Relaxed surfaces of Ag2SiSeS2 (Cmc21)

Miller indices refer to the conventional cell with roughly a = 11.6 Å, b = 7.0 Å, c = 6.5 Å. A slab's termination, or an adsorbate's site, needn't be the most stable one. Unless it was free, the lattice is the bulk crystal's, which may come from another functional.

A (100) slab (8 Ag, 8 S, 4 Se and 4 Si atoms), relaxed in r2SCAN+rVV10:
24
Lattice="6.4874 0 0 0 7.1029 0 0 0 23.8306" pbc="T T F"
S 5.694 1.524 7.192
S 2.45 5.579 7.192
Ag 3.519 0.586 7.85
Ag 0.275 6.517 7.85
Si 6.162 2.411 9.01
Se 2.047 2.544 9.037
Se 5.29 4.559 9.037
Si 2.919 4.692 9.01
S 5.661 1.44 10.803
S 2.417 5.663 10.803
Ag 3.193 0.928 10.894
Ag 6.437 6.175 10.894
Ag 6.437 2.624 12.936
Ag 3.193 4.479 12.936
S 2.417 2.112 13.028
S 5.661 4.991 13.028
Se 5.29 1.007 14.794
Si 2.919 1.141 14.821
Si 6.162 5.962 14.821
Se 2.047 6.096 14.794
Ag 0.275 2.965 15.981
Ag 3.519 4.138 15.981
S 2.45 2.028 16.639
S 5.694 5.075 16.639

A (010) slab (12 Ag, 12 S, 6 Se and 6 Si atoms), relaxed in r2SCAN+rVV10:
36
Lattice="6.4874 0 0 0 11.5271 0 0 0 23.2297" pbc="T T F"
Se 1.864 5.764 7.088
S 2.682 1.738 7.501
S 2.682 9.789 7.501
Si 6.445 5.764 8.135
Ag 0.393 2.182 8.155
Ag 0.393 9.345 8.155
S 5.337 4.053 8.473
S 5.337 7.475 8.473
Si 3.023 0 8.582
Se 5.447 0 8.784
Ag 2.71 3.951 8.845
Ag 2.71 7.576 8.845
Ag 0.088 3.95 10.68
Ag 0.088 7.577 10.68
Se 2.162 0 10.784
Si 6.272 0 10.941
S 2.523 3.971 11.338
S 2.523 7.557 11.338
S 5.766 1.793 11.892
S 5.766 9.734 11.892
Si 3.028 5.764 12.289
Se 5.406 5.764 12.446
Ag 3.331 1.814 12.55
Ag 3.331 9.713 12.55
Ag 5.954 1.813 14.385
Se 2.203 5.764 14.446
Ag 5.954 9.715 14.385
Si 6.266 5.764 14.648
S 2.093 1.711 14.757
S 2.093 9.816 14.757
Si 3.201 0 15.094
Ag 3.637 3.581 15.074
Ag 3.637 7.946 15.074
S 5.926 4.025 15.729
S 5.926 7.502 15.729
Se 5.108 0 16.141

A (310) slab (16 Ag, 16 S, 8 Se and 8 Si atoms), relaxed in r2SCAN+rVV10 with the first 24 atoms held:
48
Lattice="6.4874 0 0 0 12.1134 0 0 0 29.0502" pbc="T T F"
Ag 0.008 11.421 11.503
Se 2.089 7.336 11.627
Ag 0.008 3.428 11.657
Si 6.205 7.221 11.69
S 2.462 10.926 11.712
S 2.462 2.983 11.956
S 5.705 7.224 13.714
Se 5.333 2.87 14.043
Si 2.961 2.986 13.981
Ag 3.252 6.778 14.014
S 5.705 11.394 13.959
Ag 3.252 10.899 14.168
Ag 0.008 5.173 14.882
Se 2.089 1.089 15.007
Ag 0.008 9.294 15.036
Si 6.205 0.974 15.069
S 2.462 4.679 15.091
S 2.462 8.849 15.336
S 5.705 0.976 17.094
S 5.705 5.147 17.339
Ag 3.252 0.531 17.393
Se 5.333 8.736 17.423
Si 2.961 8.852 17.36
Ag 3.252 4.652 17.548
S 5.484 11.849 7.222
Ag 3.101 11.54 8.119
Se 1.965 1.78 8.155
Si 0.029 0.86 8.615
S 2.525 9.136 8.556
Ag 0.379 10.315 8.577
S 5.57 1.37 10.388
Ag 3.024 0.959 10.511
S 5.81 5.565 10.492
Se 5.337 9.106 10.637
Si 2.965 9.221 10.592
Ag 3.615 5.082 11.426
Ag 0.371 10.991 17.624
Se 2.093 6.967 18.414
Ag 6.268 3.001 18.539
Si 6.208 6.852 18.458
S 2.566 10.507 18.558
S 2.326 2.59 18.662
Si 3.273 3.1 20.435
Ag 3.623 5.758 20.473
S 5.769 6.936 20.495
Se 5.209 2.179 20.895
Ag 6.345 4.533 20.932
S 2.24 4.224 21.828
